Relaxed structures from a DFT study of the etch step (*Si)Si(OH)3 + H2O(g) + NH3(g) → *SiH + NH3(g) + Si(OH)4(g) (H2O breaking the last Si-Si back bond, with NH3 as the proton's relay; once the site has reacted with 2 H2O) on Si(100)-(2×1), with one H on each dimer atom

They can include metastable forms and reference structures, such as a clean host or a free molecule. Learned potentials proposed many of the starting structures, and made any amorphous part.

A slab (H33NO4Si56), relaxed in r2SCAN+rVV10 with the first 32 atoms held:
94
Lattice="10.8715 0 0 0 10.8715 0 0 0 27.5" pbc="T T F"
H 0.806 0.806 6.005
H 6.239 0.804 6
H 1.912 1.912 6.005
H 7.35 1.914 6
H 3.524 3.524 6.005
H 8.957 3.522 6
H 4.63 4.63 6.005
H 10.068 4.632 6
H 0.804 6.239 6
H 6.242 6.242 6.005
H 7.348 7.348 6.005
H 1.914 7.35 6
H 3.522 8.957 6
H 8.959 8.959 6.005
H 4.632 10.068 6
H 10.066 10.066 6.005
Si 0 0 6.928
Si 5.436 0 6.928
Si 2.718 2.718 6.928
Si 8.154 2.718 6.928
Si 0 5.436 6.928
Si 5.436 5.436 6.928
Si 2.718 8.154 6.928
Si 8.154 8.154 6.928
Si 4.077 1.359 8.287
Si 9.513 1.359 8.287
Si 1.359 4.077 8.287
Si 6.795 4.077 8.287
Si 4.077 6.795 8.287
Si 9.513 6.795 8.287
Si 1.359 9.513 8.287
Si 6.795 9.513 8.287
Si 8.128 0.023 9.637
Si 5.449 2.693 9.647
Si 10.869 2.737 9.649
Si 8.181 5.412 9.624
Si 2.693 5.454 9.646
Si 0.026 8.119 9.643
Si 5.415 8.168 9.638
Si 2.727 0.009 9.664
Si 4.082 4.088 10.932
Si 6.817 6.791 10.904
Si 9.518 9.515 10.899
Si 1.4 1.434 10.999
Si 9.512 4.075 11.046
Si 6.785 1.35 11.077
Si 1.342 6.764 11.091
Si 4.054 9.494 11.055
Si 0.005 0.006 12.206
Si 5.476 5.422 12.216
Si 8.157 8.159 12.224
Si 8.17 2.72 12.441
Si 2.761 2.83 12.385
Si 5.408 10.842 12.447
Si 10.827 5.409 12.488
Si 2.709 8.128 12.463
Si 9.547 1.244 13.682
Si 4.032 1.397 13.746
Si 6.763 4.136 13.706
Si 4.204 6.732 13.657
Si 9.411 6.864 13.726
Si 6.83 9.413 13.699
Si 1.26 9.559 13.68
Si 1.323 4.029 13.864
H 3.563 5.625 14.413
Si 2.192 0.456 14.895
Si 0.444 2.116 14.927
Si 5.935 7.631 14.943
Si 10.304 8.696 14.895
Si 8.594 10.366 14.904
Si 7.641 5.937 14.957
Si 5.429 2.752 15.056
O 1.969 6.881 15.659
H 6.334 1.89 15.875
Si 1.567 5.296 15.852
H 4.628 3.578 16.001
H 1.341 7.47 16.098
H 2.543 0.01 16.284
H 0.08 2.405 16.349
H 5.536 8.03 16.325
H 10.663 8.392 16.321
H 8.247 10.751 16.306
O 0 5.322 16.37
H 8 5.567 16.356
O 2.536 4.706 17.018
H 10.705 4.878 17.214
H 2.616 3.731 17.26
H 2.442 1.432 17.625
N 2.656 2.286 18.129
H 3.538 2.143 18.605
H 1.438 4.758 18.577
H 1.937 2.421 18.833
O 0.654 4.454 19.072
H 0.465 5.148 19.708

A slab (H33NO4Si56), relaxed in r2SCAN+rVV10 with the first 32 atoms held:
94
Lattice="10.8715 0 0 0 10.8715 0 0 0 27.5" pbc="T T F"
H 0.806 0.806 6.005
H 6.239 0.804 6
H 1.912 1.912 6.005
H 7.35 1.914 6
H 3.524 3.524 6.005
H 8.957 3.522 6
H 4.63 4.63 6.005
H 10.068 4.632 6
H 0.804 6.239 6
H 6.242 6.242 6.005
H 7.348 7.348 6.005
H 1.914 7.35 6
H 3.522 8.957 6
H 8.959 8.959 6.005
H 4.632 10.068 6
H 10.066 10.066 6.005
Si 0 0 6.928
Si 5.436 0 6.928
Si 2.718 2.718 6.928
Si 8.154 2.718 6.928
Si 0 5.436 6.928
Si 5.436 5.436 6.928
Si 2.718 8.154 6.928
Si 8.154 8.154 6.928
Si 4.077 1.359 8.287
Si 9.513 1.359 8.287
Si 1.359 4.077 8.287
Si 6.795 4.077 8.287
Si 4.077 6.795 8.287
Si 9.513 6.795 8.287
Si 1.359 9.513 8.287
Si 6.795 9.513 8.287
Si 8.128 0.023 9.639
Si 0.001 2.734 9.648
Si 5.448 2.693 9.647
Si 8.179 5.412 9.621
Si 2.693 5.456 9.647
Si 0.026 8.12 9.641
Si 5.414 8.169 9.639
Si 2.728 0.008 9.666
Si 4.079 4.086 10.934
Si 6.818 6.793 10.902
Si 9.521 9.514 10.901
Si 1.403 1.433 11.003
Si 9.51 4.073 11.036
Si 6.782 1.35 11.077
Si 1.341 6.77 11.09
Si 4.056 9.495 11.061
Si 0.011 0.001 12.21
Si 5.478 5.42 12.212
Si 8.155 8.16 12.224
Si 8.176 2.715 12.432
Si 2.754 2.836 12.393
Si 10.82 5.412 12.473
Si 2.709 8.13 12.471
Si 5.405 10.846 12.456
Si 9.549 1.239 13.678
Si 6.781 4.144 13.695
Si 4.21 6.725 13.657
Si 9.414 6.864 13.72
Si 6.831 9.412 13.705
Si 1.276 9.576 13.7
Si 4.018 1.399 13.757
Si 1.298 4.036 13.852
H 3.557 5.619 14.404
Si 2.185 0.483 14.94
Si 0.425 2.126 14.935
Si 5.939 7.625 14.946
Si 10.309 8.694 14.891
Si 8.599 10.365 14.909
Si 5.492 2.709 15.031
Si 7.652 5.937 14.963
H 6.418 1.821 15.794
Si 1.53 5.218 15.892
O 2.075 6.785 15.929
H 1.364 7.435 15.859
H 4.784 3.512 16.074
H 2.538 0.086 16.339
H 0.037 2.407 16.345
O 10.846 5.211 16.345
H 5.535 8.021 16.328
H 10.685 8.352 16.304
H 8.26 10.746 16.311
H 8.006 5.56 16.359
H 3.317 4.095 16.691
O 2.445 4.394 16.97
H 10.595 5.716 17.164
H 2.378 7.482 17.979
O 10.325 6.61 18.548
H 1.824 8.88 18.613
H 0.315 7.079 18.735
N 1.888 7.882 18.776
H 10.177 6.025 19.295
H 2.475 7.752 19.591

A slab (H26Si55), relaxed in r2SCAN+rVV10 with the first 32 atoms held:
81
Lattice="10.8715 0 0 0 10.8715 0 0 0 27.5" pbc="T T F"
H 0.806 0.806 6.006
H 6.239 0.804 6
H 1.912 1.912 6.006
H 7.35 1.914 6
H 3.524 3.524 6.006
H 8.957 3.522 6
H 4.63 4.63 6.006
H 10.068 4.632 6
H 0.804 6.239 6
H 6.242 6.242 6.006
H 7.348 7.348 6.006
H 1.914 7.35 6
H 3.522 8.957 6
H 8.959 8.959 6.006
H 4.632 10.068 6
H 10.066 10.066 6.006
Si 0 0 6.928
Si 5.436 0 6.928
Si 2.718 2.718 6.928
Si 8.154 2.718 6.928
Si 0 5.436 6.928
Si 5.436 5.436 6.928
Si 2.718 8.154 6.928
Si 8.154 8.154 6.928
Si 4.077 1.359 8.287
Si 9.513 1.359 8.287
Si 1.359 4.077 8.287
Si 6.795 4.077 8.287
Si 4.077 6.795 8.287
Si 9.513 6.795 8.287
Si 1.359 9.513 8.287
Si 6.795 9.513 8.287
Si 8.13 0.025 9.64
Si 5.456 2.698 9.647
Si 10.863 2.736 9.645
Si 8.161 5.419 9.643
Si 2.695 5.459 9.645
Si 0.03 8.124 9.641
Si 5.418 8.163 9.645
Si 2.736 10.865 9.643
Si 4.073 4.08 10.926
Si 9.517 9.509 10.902
Si 1.381 1.382 10.954
Si 9.509 4.076 11.05
Si 6.772 6.773 10.953
Si 4.078 9.517 11.05
Si 6.794 1.361 11.081
Si 1.364 6.79 11.089
Si 8.157 8.153 12.221
Si 0.001 10.868 12.221
Si 2.748 2.751 12.296
Si 5.403 5.406 12.295
Si 8.171 2.724 12.461
Si 10.844 5.427 12.459
Si 2.727 8.181 12.459
Si 5.43 10.855 12.461
Si 9.572 1.259 13.705
Si 4.021 1.402 13.738
Si 1.324 3.956 13.725
Si 6.753 4.134 13.738
Si 4.199 6.83 13.724
Si 9.437 6.872 13.709
Si 6.894 9.453 13.705
Si 1.283 9.589 13.709
H 2.118 4.739 14.705
H 3.416 6.032 14.702
Si 2.205 0.49 14.946
Si 0.463 2.155 14.945
Si 7.664 5.95 14.946
Si 5.999 7.691 14.945
Si 10.371 8.655 14.928
Si 8.668 10.357 14.933
Si 5.363 2.791 15.072
H 4.502 3.652 15.934
H 6.205 1.948 15.971
H 2.569 0.1 16.34
H 0.083 2.542 16.335
H 8.054 5.585 16.34
H 5.61 8.071 16.335
H 10.75 8.275 16.322
H 8.29 10.736 16.326
